Relaxed structures from a DFT study of As on Si's site next to interstitial O in SiC (P63mc); 4H polytype

They can include metastable forms, forms that only their symmetry keeps from distorting, and reference structures, such as a clean host or a free molecule. Many lattices were held, and may come from another functional. Learned potentials proposed many of the starting structures, and made any amorphous part.

A supercell with the defect (1 As, 48 C, 1 O and 47 Si atoms, charge -1), relaxed in r2SCAN:
97
Lattice="9.2337 5.3311 0 -9.2337 5.3311 0 0 5.3311 10.0772" pbc="T T T"
Si -4.611 2.668 0.002
Si -1.541 2.667 0.007
Si -6.157 5.337 0.022
Si -3.073 5.33 0.007
Si 0.006 5.328 0.017
Si 6.15 5.328 0.017
Si -1.538 7.998 0.007
Si 1.533 7.998 0.002
Si -0.006 10.66 0.007
C 1.411 2.589 1.797
C 3.078 5.482 1.794
C -4.488 7.919 1.795
C -1.566 2.657 1.894
C -3.058 5.31 1.894
C 0.02 5.317 1.898
C 6.135 5.317 1.898
C -6.157 5.354 1.901
C -1.512 7.988 1.895
C 1.529 8.026 1.891
C 4.627 8.028 1.891
C -0.022 10.639 1.894
Si -0.038 1.753 2.49
Si -1.516 4.431 2.514
Si 1.643 4.374 2.507
Si 4.515 4.375 2.507
Si -4.62 4.468 2.515
Si -3.041 7.085 2.489
Si 0.018 7.091 2.514
Si 6.14 7.092 2.513
Si -6.156 7.233 2.536
Si 3.078 7.159 2.462
Si -1.56 9.762 2.514
Si 1.542 9.797 2.514
O 3.08 3.565 3.029
C -1.543 4.441 4.416
C -3.07 7.101 4.401
C -0.006 7.113 4.419
C 3.078 7.146 4.394
C 6.163 7.113 4.419
C -1.532 9.772 4.416
C 1.538 9.765 4.418
C 4.618 9.766 4.418
C -0.007 12.432 4.402
C 1.438 4.456 4.457
C -6.155 7.032 4.475
C -4.515 9.786 4.457
Si -3.081 5.332 5.03
As 3.079 5.319 5.035
Si -7.695 7.969 5.042
Si -4.616 7.969 5.042
Si -1.547 8.001 5.033
Si 1.517 8.007 5.042
Si 4.639 8.008 5.042
Si 7.703 8 5.034
Si 0.003 10.663 5.031
Si -0.049 5.357 5.072
Si 3.078 10.629 5.068
Si -3.028 10.689 5.072
C -0.021 5.341 6.949
C -4.613 7.996 6.932
C -1.546 7.998 6.923
C 1.535 7.994 6.928
C 4.618 7.994 6.928
C -3.059 10.672 6.949
C -0.001 10.665 6.918
C 6.155 10.665 6.918
C -1.535 13.329 6.923
C 1.533 13.327 6.932
C 3.077 10.643 6.951
C -6.157 10.665 6.966
Si -1.554 6.228 7.574
Si 1.513 6.226 7.572
Si -6.157 8.862 7.574
Si -3.077 8.889 7.565
Si -0.012 8.893 7.554
Si 3.076 8.879 7.581
Si 6.163 8.893 7.554
Si 1.533 11.548 7.559
Si 4.619 11.548 7.559
Si -4.595 11.557 7.572
Si -1.528 11.559 7.575
Si -0.005 14.22 7.565
C 1.536 6.205 9.44
C -0.014 8.893 9.433
C 6.167 8.893 9.433
C -4.617 11.536 9.44
C 1.525 11.559 9.435
C 4.629 11.559 9.436
C -1.546 6.224 9.462
C -6.157 8.887 9.458
C -3.077 8.889 9.453
C 3.076 8.88 9.466
C -1.535 11.555 9.462
C -0.004 14.219 9.453
Si 1.512 7.982 10.061
Si 3.077 10.692 10.054
Si -4.591 13.313 10.061

A supercell with the defect (1 As, 48 C, 1 O and 47 Si atoms, charge -1), relaxed in HSE06:
97
Lattice="9.2337 5.3311 0 -9.2337 5.3311 0 0 5.3311 10.0772" pbc="T T T"
Si -4.612 2.668 0.002
Si -1.541 2.667 0.006
Si -6.157 5.338 0.022
Si -3.073 5.33 0.006
Si 0.006 5.328 0.018
Si 6.149 5.328 0.018
Si -1.538 7.998 0.007
Si 1.533 7.999 0.001
Si -0.006 10.66 0.006
C 1.413 2.589 1.799
C 3.078 5.479 1.797
C -4.491 7.92 1.797
C -1.566 2.656 1.894
C -3.057 5.31 1.894
C 0.022 5.315 1.899
C 6.133 5.316 1.899
C -6.157 5.356 1.902
C -1.512 7.988 1.895
C 1.529 8.026 1.891
C 4.627 8.028 1.892
C -0.023 10.639 1.894
Si -0.038 1.753 2.491
Si -1.516 4.431 2.514
Si 1.645 4.373 2.509
Si 4.513 4.374 2.508
Si -4.62 4.468 2.515
Si -3.04 7.085 2.49
Si 0.018 7.09 2.514
Si 6.139 7.091 2.513
Si -6.156 7.234 2.537
Si 3.078 7.159 2.464
Si -1.561 9.762 2.514
Si 1.542 9.798 2.514
O 3.08 3.565 3.035
C -1.544 4.441 4.416
C -3.07 7.101 4.402
C -0.006 7.113 4.419
C 3.078 7.143 4.396
C 6.163 7.113 4.419
C -1.532 9.772 4.416
C 1.538 9.764 4.418
C 4.618 9.765 4.418
C -0.007 12.432 4.402
C 1.441 4.458 4.458
C -6.155 7.031 4.474
C -4.517 9.788 4.458
Si -3.081 5.332 5.03
As 3.079 5.319 5.032
Si -7.694 7.97 5.04
Si -4.617 7.97 5.039
Si -1.547 8.001 5.033
Si 1.517 8.007 5.042
Si 4.639 8.007 5.042
Si 7.703 8 5.033
Si 0.003 10.662 5.03
Si -0.049 5.357 5.071
Si 3.078 10.629 5.068
Si -3.028 10.688 5.072
C -0.021 5.341 6.949
C -4.613 7.997 6.931
C -1.546 7.998 6.923
C 1.535 7.994 6.928
C 4.618 7.994 6.928
C -3.059 10.672 6.949
C -0.001 10.665 6.918
C 6.155 10.665 6.918
C -1.535 13.329 6.923
C 1.533 13.328 6.931
C 3.077 10.643 6.951
C -6.157 10.665 6.961
Si -1.554 6.228 7.574
Si 1.513 6.225 7.571
Si -6.157 8.863 7.572
Si -3.077 8.889 7.564
Si -0.011 8.893 7.554
Si 3.076 8.879 7.581
Si 6.163 8.893 7.554
Si 1.533 11.548 7.558
Si 4.619 11.548 7.558
Si -4.596 11.557 7.572
Si -1.527 11.559 7.575
Si -0.005 14.22 7.564
C 1.536 6.205 9.44
C -0.014 8.892 9.433
C 6.167 8.893 9.433
C -4.617 11.536 9.44
C 1.525 11.559 9.436
C 4.629 11.56 9.436
C -1.547 6.224 9.462
C -6.157 8.888 9.458
C -3.077 8.889 9.453
C 3.076 8.88 9.465
C -1.534 11.555 9.462
C -0.004 14.219 9.452
Si 1.513 7.982 10.06
Si 3.077 10.691 10.054
Si -4.592 13.313 10.061

A supercell with the defect (1 As, 48 C, 1 O and 47 Si atoms, charge -1), relaxed in PBEsol:
97
Lattice="9.2337 5.3311 0 -9.2337 5.3311 0 0 5.3311 10.0772" pbc="T T T"
Si -4.612 2.667 0.002
Si -1.541 2.668 0.007
Si -6.157 5.336 0.022
Si -3.074 5.33 0.007
Si 0.006 5.328 0.017
Si 6.15 5.328 0.017
Si -1.539 7.999 0.008
Si 1.533 7.998 0.002
Si -0.006 10.66 0.007
C 1.415 2.59 1.799
C 3.078 5.478 1.797
C -4.492 7.92 1.797
C -1.566 2.657 1.895
C -3.057 5.309 1.895
C 0.022 5.315 1.899
C 6.133 5.316 1.899
C -6.157 5.356 1.902
C -1.512 7.989 1.896
C 1.528 8.026 1.891
C 4.628 8.029 1.892
C -0.023 10.638 1.894
Si -0.039 1.752 2.492
Si -1.516 4.431 2.514
Si 1.636 4.378 2.506
Si 4.522 4.379 2.505
Si -4.62 4.468 2.516
Si -3.04 7.084 2.491
Si 0.018 7.091 2.515
Si 6.14 7.092 2.514
Si -6.156 7.224 2.535
Si 3.078 7.161 2.465
Si -1.561 9.762 2.515
Si 1.542 9.797 2.515
O 3.08 3.565 3.049
C -1.544 4.441 4.415
C -3.07 7.101 4.4
C -0.006 7.113 4.418
C 3.079 7.146 4.393
C 6.164 7.114 4.418
C -1.531 9.772 4.415
C 1.539 9.763 4.417
C 4.618 9.765 4.418
C -0.006 12.432 4.401
C 1.434 4.457 4.454
C -6.155 7.027 4.473
C -4.51 9.788 4.455
Si -3.082 5.333 5.03
As 3.079 5.316 5.03
Si -7.693 7.97 5.037
Si -4.618 7.969 5.036
Si -1.547 8.001 5.033
Si 1.517 8.006 5.042
Si 4.639 8.007 5.042
Si 7.704 8.001 5.033
Si 0.004 10.663 5.03
Si -0.053 5.359 5.074
Si 3.078 10.624 5.071
Si -3.023 10.691 5.075
C -4.613 7.997 6.929
C -1.546 7.998 6.922
C 1.535 7.994 6.928
C 4.617 7.994 6.928
C -0.001 10.665 6.917
C 6.155 10.665 6.917
C -1.535 13.329 6.923
C 1.533 13.328 6.929
C -0.023 5.341 6.951
C 3.076 10.642 6.953
C -6.157 10.665 6.963
C -3.058 10.673 6.951
Si -1.555 6.229 7.576
Si 1.513 6.225 7.571
Si -6.158 8.862 7.572
Si -3.077 8.89 7.564
Si -0.012 8.893 7.553
Si 3.075 8.877 7.581
Si 6.163 8.893 7.553
Si 1.533 11.549 7.557
Si 4.619 11.549 7.557
Si -4.596 11.556 7.571
Si -1.526 11.561 7.576
Si -0.005 14.22 7.564
C 1.537 6.204 9.44
C -0.014 8.893 9.433
C 6.167 8.894 9.433
C -4.618 11.535 9.44
C 1.524 11.559 9.435
C 4.629 11.559 9.436
C -1.547 6.224 9.463
C -6.157 8.887 9.458
C -3.077 8.889 9.453
C 3.076 8.88 9.465
C -1.534 11.555 9.464
C -0.004 14.219 9.453
Si 1.513 7.982 10.058
Si 3.077 10.69 10.051
Si -4.593 13.313 10.059

A supercell with the defect (1 As, 48 C, 1 O and 47 Si atoms, charge -1), relaxed in RPBE:
97
Lattice="9.2337 5.3311 0 -9.2337 5.3311 0 0 5.3311 10.0772" pbc="T T T"
Si -4.611 2.667 0.002
Si -1.541 2.668 0.007
Si -6.157 5.336 0.022
Si -3.073 5.33 0.007
Si 0.005 5.328 0.017
Si 6.15 5.329 0.017
Si -1.539 7.999 0.008
Si 1.533 7.997 0.002
Si -0.006 10.661 0.007
C 1.414 2.589 1.797
C 3.078 5.479 1.796
C -4.491 7.919 1.796
C -1.567 2.657 1.895
C -3.057 5.309 1.895
C 0.021 5.316 1.898
C 6.134 5.317 1.898
C -6.157 5.356 1.902
C -1.512 7.989 1.896
C 1.527 8.027 1.891
C 4.629 8.029 1.892
C -0.023 10.638 1.894
Si -0.039 1.752 2.491
Si -1.517 4.431 2.514
Si 1.634 4.378 2.505
Si 4.524 4.379 2.504
Si -4.62 4.468 2.516
Si -3.04 7.084 2.49
Si 0.018 7.091 2.514
Si 6.14 7.092 2.514
Si -6.156 7.222 2.534
Si 3.078 7.161 2.463
Si -1.56 9.762 2.515
Si 1.542 9.797 2.515
O 3.08 3.565 3.051
C -1.546 4.441 4.415
C -3.069 7.101 4.4
C -0.007 7.113 4.418
C 6.165 7.114 4.418
C 3.078 7.151 4.391
C -1.529 9.772 4.415
C 1.538 9.764 4.417
C 4.618 9.765 4.418
C -0.007 12.432 4.401
C 1.427 4.455 4.454
C -6.155 7.025 4.474
C -4.502 9.786 4.454
Si -3.082 5.333 5.03
As 3.079 5.316 5.03
Si -7.694 7.969 5.038
Si -4.617 7.968 5.037
Si -1.547 8.001 5.033
Si 1.516 8.007 5.042
Si 4.639 8.007 5.042
Si 7.704 8.001 5.033
Si 0.004 10.663 5.03
Si -0.056 5.36 5.075
Si 3.078 10.623 5.071
Si -3.021 10.692 5.075
C -4.613 7.997 6.93
C -1.546 7.999 6.922
C 1.535 7.994 6.928
C 4.618 7.994 6.928
C -0.001 10.665 6.917
C 6.155 10.665 6.917
C -1.535 13.329 6.923
C 1.533 13.328 6.93
C -0.023 5.341 6.951
C 3.077 10.642 6.953
C -6.157 10.665 6.97
C -3.057 10.673 6.952
Si -1.555 6.23 7.576
Si 1.513 6.225 7.572
Si -6.158 8.862 7.574
Si -3.077 8.89 7.565
Si -0.012 8.893 7.553
Si 3.075 8.877 7.582
Si 6.163 8.893 7.553
Si 1.533 11.549 7.557
Si 4.619 11.549 7.557
Si -4.595 11.557 7.572
Si -1.526 11.561 7.576
Si -0.005 14.22 7.565
C 1.536 6.204 9.44
C -0.014 8.893 9.432
C 6.167 8.894 9.432
C -4.618 11.535 9.441
C 1.524 11.559 9.435
C 4.63 11.559 9.435
C -1.546 6.224 9.463
C -6.157 8.886 9.459
C -3.077 8.889 9.453
C 3.076 8.879 9.466
C -1.535 11.556 9.463
C -0.004 14.219 9.453
Si 1.513 7.982 10.058
Si 3.077 10.691 10.051
Si -4.592 13.313 10.058
